Relaxed surfaces of CuReO4 (Cmcm)

Miller indices refer to the conventional cell with roughly a = 5.9 Å, b = 8.5 Å, c = 6.7 Å. A slab's termination, or an adsorbate's site, needn't be the most stable one. Unless it was free, the lattice is the bulk crystal's, which may come from another functional.

A (112) slab (8 Cu, 32 O and 8 Re atoms), relaxed in r2SCAN+U with the first 24 atoms held:
48
Lattice="5.1827 0 0 -1.624 11.7962 0 0 0 26.5624" pbc="T T F"
O 3.409 4.816 11.056
O -0.537 8.05 11.165
O 2.459 1.916 11.326
Re 1.104 7.558 11.502
O 0.006 10.998 11.471
Cu 1.779 4.017 11.907
Cu 3.559 9.915 11.907
Re 2.455 0.476 12.312
O 1.929 8.833 12.343
O 1.1 6.118 12.487
O 2.471 11.781 12.648
O 0.149 3.219 12.758
O 1.63 0.799 13.805
O 2.867 4.033 13.914
O -0.945 9.696 14.075
O 3.409 6.98 14.219
Re 4.507 3.541 14.251
Cu 0 0 14.656
Cu 1.779 5.898 14.656
O 0.149 4.816 15.092
Re -0.948 8.255 15.061
O 4.503 2.101 15.236
O 0.692 7.763 15.397
O 1.929 10.998 15.506
O 2.604 11.363 6.888
O 1.161 0.621 8.401
Re 3.376 11.31 8.401
O 4.248 6.02 8.645
O 3.572 3.234 8.692
O -1.281 9.673 8.734
Cu 3.696 7.822 9.103
Cu 2.563 1.663 9.199
O 3.859 0.015 9.62
Re 4.284 4.55 9.58
O 0.74 4.163 9.986
O 1.902 7.27 9.994
O 3.436 8.543 16.569
O -0.585 11.65 16.576
O 3.103 4.002 16.942
Re 1.054 11.263 16.982
Cu 4.399 2.354 17.363
Cu 1.642 7.991 17.46
O 1.436 6.14 17.829
O 3.39 0.783 17.871
O 1.09 9.793 17.918
O 0.619 3.396 18.161
Re 1.962 4.503 18.161
O 2.733 4.451 19.674

A (010) slab (6 Cu, 24 O and 6 Re atoms), relaxed in r2SCAN+U:
36
Lattice="5.9394 0 0 0 6.6615 0 0 0 27.2623" pbc="T T F"
O 1.571 4.893 7.461
O 4.368 4.893 7.461
Re 2.97 4.892 8.485
Cu 0 4.893 8.701
O 0 2.999 9.35
O 0 0.12 9.36
O 2.97 3.472 9.498
O 2.97 6.312 9.5
Re 0 1.563 10.322
O 1.421 1.567 11.329
O 4.518 1.567 11.329
Cu 2.97 3.24 11.492
Cu 2.97 6.544 11.49
O 1.422 4.887 11.76
O 4.518 4.887 11.76
Re 0 4.889 12.774
O 2.97 0.145 13.482
O 2.97 2.977 13.49
O 0 3.475 13.78
O 0 6.308 13.773
Re 2.97 1.558 14.489
O 1.548 1.556 15.503
O 4.392 1.556 15.503
Cu 0 3.213 15.772
Cu 0 6.571 15.77
O 1.548 4.898 15.933
O 4.391 4.898 15.933
Re 2.97 4.894 16.941
O 0 0.141 17.765
O 0 2.981 17.762
O 2.97 3.451 17.902
O 2.97 6.33 17.913
Cu 2.97 1.562 18.561
Re 0 1.562 18.777
O 1.398 1.562 19.802
O 4.541 1.562 19.802

A (001) slab (8 Cu, 32 O and 8 Re atoms), relaxed in r2SCAN+U with the first 18 atoms held:
48
Lattice="5.1827 0 0 -1.624 9.7353 0 0 0 27.8429" pbc="T T F"
O 4.503 1.406 12.256
Re 4.507 3.151 12.256
O 2.867 3.747 12.256
O 1.1 6.274 12.256
Re 1.104 8.019 12.256
O -0.537 8.615 12.256
O 0.149 3.728 13.67
O 1.929 8.596 13.67
Cu 0 0 13.921
Cu 1.779 4.868 13.921
O 1.63 1.14 14.173
O 3.409 6.007 14.173
O 4.095 1.121 15.587
Re 2.455 1.717 15.587
O 2.459 3.462 15.587
O 0.692 5.988 15.587
Re -0.948 6.584 15.587
O -0.945 8.329 15.587
O 1.291 1.077 7.323
O 4.115 5.01 7.453
O 3.722 7.773 7.884
Cu 3.131 9.488 8.162
O 3.864 1.34 8.559
Re -0.928 6.254 8.601
Re 2.15 1.732 8.658
O 1.973 3.437 8.735
O 0.73 6.391 9.09
O 3.345 5.867 10.035
O 1.492 1.026 10.119
Cu 1.653 4.913 10.365
Cu 3.536 9.721 10.705
O 0.14 3.73 10.841
O 1.954 8.618 10.858
O 1.64 1.138 17.002
O 3.384 5.985 16.985
Cu 1.802 4.882 17.138
Cu -1.497 9.69 17.477
O 0.288 3.842 17.724
O 1.993 8.736 17.808
O -0.574 8.212 18.753
O -0.194 1.431 19.108
Re -0.37 3.135 19.184
Re 1.083 8.349 19.242
O 3.098 3.527 19.284
Cu 2.207 5.115 19.681
O 1.616 6.83 19.959
O 1.223 9.593 20.389
O 0.488 3.79 20.52

A (011) slab (10 Cu, 40 O and 10 Re atoms), relaxed in r2SCAN+U with the first 22 atoms held:
60
Lattice="5.9394 0 0 0 10.7953 0 0 0 27.3962" pbc="T T F"
Re 2.97 8.697 11.615
O 2.97 10.362 12.107
O 1.541 7.908 12.234
O 4.398 7.908 12.234
O 2.97 4.752 12.273
O 1.428 2.119 12.541
O 4.511 2.119 12.541
O 0 5.275 12.502
O 0 10.46 12.669
Re 0 1.33 13.16
Cu 2.97 3.342 13.698
Cu 0 8.74 13.698
Re 0 5.355 14.236
O 0 7.02 14.728
O 0 1.41 14.894
O 1.428 4.566 14.855
O 4.511 4.566 14.855
O 2.97 1.932 15.123
O 1.541 9.572 15.162
O 4.398 9.572 15.162
O 2.97 7.118 15.29
Re 2.97 8.783 15.781
O 1.422 8.385 6.889
O 4.518 8.385 6.889
O 0 6.01 7.397
O 0 0.105 7.477
Re 0 7.729 7.646
Cu 2.97 8.677 8.003
O 0 2.677 8.707
Cu 0 4.563 8.698
Re 0 0.947 8.966
O 0 8.024 9.364
O 1.41 0.491 9.865
O 4.529 0.491 9.865
O 1.527 5.481 9.933
O 4.413 5.481 9.933
O 2.97 8.58 9.884
O 2.97 3.044 10.026
Re 2.97 4.695 10.54
Cu 0 6.767 11.039
Cu 2.97 1.299 11.052
Cu 2.97 5.386 16.344
Cu 0 10.713 16.358
Re 2.97 1.99 16.856
O 2.97 3.641 17.37
O 1.527 1.204 17.463
O 4.413 1.204 17.463
O 1.41 6.193 17.531
O 4.529 6.193 17.531
O 2.97 8.9 17.512
O 0 9.456 18.032
Re 0 5.738 18.43
Cu 0 2.122 18.698
O 0 4.008 18.689
Cu 2.97 8.803 19.393
Re 0 9.751 19.75
O 0 6.58 19.919
O 0 0.675 19.999
O 1.422 9.095 20.507
O 4.518 9.095 20.507
